Relaxed structures: Fm-3m AgCl(110) on I-42d CuGaS2(110)

2 cells of AgCl(110) on 1 of CuGaS2(110), with [1-12] along [1-11]; the film is strained by −3.6% and −4.9% in the plane and +6.4% along its normal. The learned potential PET-MAD placed the film on the substrate, for up to three pairs of terminations. DFT then relaxed up to 6 Å on each side of the interface, with the rest of the substrate held and the rest of the film rigid, and the same atoms of each slab alone.

The interface (24 Ag, 24 Cl, 12 Cu, 12 Ga and 24 S atoms), relaxed in r2SCAN+rVV10:
96
Lattice="6.4373 0 0 -2.0646 6.0972 0 0 0 60.48" pbc="T T F"
S 3.248 2.337 7.176
S -1.048 5.406 7.501
Ga 2.928 0.373 8.021
Cu 5.068 3.237 8.03
Cu 2.353 2.87 9.198
S 0.088 2.283 9.409
S 2.195 5.25 9.376
Ga 4.312 6.092 9.373
S 3.263 2.287 11.242
Cu 1.143 6.093 11.238
Ga -1.013 3.061 11.252
S -1.018 5.346 11.26
Cu 0 0 13.128
S 0.029 2.285 13.13
Ga 2.186 3.049 13.128
S 2.218 5.337 13.127
Ga 3.219 0 15.004
S 3.25 2.288 15.006
Cu -1.032 3.049 15.004
S -1.003 5.334 15.003
Ga 0 0 16.88
S 0.031 2.288 16.878
Cu 2.186 3.049 16.88
S 2.216 5.334 16.882
Cu 3.219 0 18.756
S 3.248 2.285 18.754
Ga -1.032 3.049 18.756
S -1.001 5.337 18.758
Cu 0 0 20.632
S 0.029 2.285 20.633
Ga 2.186 3.049 20.632
S 2.218 5.337 20.63
Ga 3.219 0 22.507
S 3.25 2.288 22.509
Cu -1.032 3.049 22.507
S -1.003 5.334 22.506
S 0.026 2.284 24.383
Cu 2.175 3.054 24.366
S 2.211 5.335 24.393
Ga 4.37 6.091 24.381
S 3.241 2.246 26.22
Ga 5.372 3.045 26.247
S -0.992 5.322 26.251
Cu 1.16 6.061 26.299
Cu 6.283 0.046 27.93
Ga 2.138 3.191 27.95
S 0.04 2.296 28.11
S 2.148 5.379 28.23
Cl 3.073 2.337 29.909
Cl -1.304 5.532 30.196
Ag 5.729 2.047 30.503
Ag 1.371 5.071 30.549
Ag 1.824 1.058 32.006
Ag 3.925 4.17 31.968
Cl 0.518 3.409 32.421
Cl 4.556 0.543 32.45
Cl 3.586 3.456 34.388
Cl 1.381 0.366 34.498
Ag 5.699 1.911 34.496
Ag 1.449 4.959 34.489
Cl 4.595 0.366 36.542
Ag 2.469 1.891 36.542
Cl 0.344 3.415 36.542
Ag 4.656 4.939 36.542
Cl 1.376 0.366 38.613
Ag 5.688 1.891 38.613
Cl 3.563 3.415 38.613
Ag 1.437 4.939 38.613
Cl 4.595 0.366 40.683
Ag 2.469 1.891 40.683
Cl 0.344 3.415 40.683
Ag 4.656 4.939 40.683
Cl 1.376 0.366 42.753
Ag 5.688 1.891 42.753
Cl 3.563 3.415 42.753
Ag 1.437 4.939 42.753
Cl 4.595 0.366 44.824
Ag 2.469 1.891 44.824
Cl 0.344 3.415 44.824
Ag 4.656 4.939 44.824
Cl 1.376 0.366 46.894
Ag 5.688 1.891 46.894
Cl 3.563 3.415 46.894
Ag 1.437 4.939 46.894
Ag 2.464 1.885 48.922
Ag 4.65 4.933 48.922
Cl 4.603 0.376 49.02
Cl 0.352 3.424 49.02
Cl 1.382 0.358 50.985
Cl 3.569 3.406 50.985
Ag 5.706 1.895 51.239
Ag 1.455 4.944 51.239
Ag 2.482 1.871 52.963
Ag 4.668 4.919 52.963
Cl 4.617 0.366 53.283
Cl 0.366 3.414 53.283

The strained slab of Fm-3m AgCl(110) alone (24 Ag and 24 Cl atoms), relaxed in r2SCAN+rVV10:
48
Lattice="6.4373 0 0 -2.0646 6.0972 0 0 0 38.4" pbc="T T F"
Cl 1.719 0.103 7.624
Cl 3.849 3.198 7.747
Ag 1.765 4.667 8.047
Ag -0.336 1.59 8.17
Ag 2.444 1.848 9.675
Ag 4.678 4.961 9.682
Cl 4.592 0.336 9.991
Cl 0.352 3.404 10.01
Cl 1.364 0.365 11.909
Cl 3.55 3.41 11.93
Ag 5.664 1.884 12.052
Ag 1.425 4.938 12.059
Cl 4.581 0.363 14.067
Ag 2.456 1.887 14.067
Cl 0.33 3.412 14.067
Ag 4.642 4.936 14.067
Cl 1.362 0.363 16.137
Ag 5.674 1.887 16.137
Cl 3.549 3.412 16.137
Ag 1.423 4.936 16.137
Cl 4.581 0.363 18.207
Ag 2.456 1.887 18.207
Cl 0.33 3.412 18.207
Ag 4.642 4.936 18.207
Cl 1.362 0.363 20.278
Ag 5.674 1.887 20.278
Cl 3.549 3.412 20.278
Ag 1.423 4.936 20.278
Cl 4.581 0.363 22.348
Ag 2.456 1.887 22.348
Cl 0.33 3.412 22.348
Ag 4.642 4.936 22.348
Cl 1.362 0.363 24.418
Ag 5.674 1.887 24.418
Cl 3.549 3.412 24.418
Ag 1.423 4.936 24.418
Ag 2.45 1.881 26.446
Ag 4.636 4.93 26.446
Cl 4.589 0.372 26.544
Cl 0.338 3.421 26.544
Cl 1.369 0.355 28.509
Cl 3.555 3.403 28.509
Ag 5.692 1.892 28.763
Ag 1.441 4.94 28.763
Ag 2.468 1.867 30.487
Ag 4.654 4.916 30.487
Cl 4.604 0.363 30.808
Cl 0.353 3.411 30.808
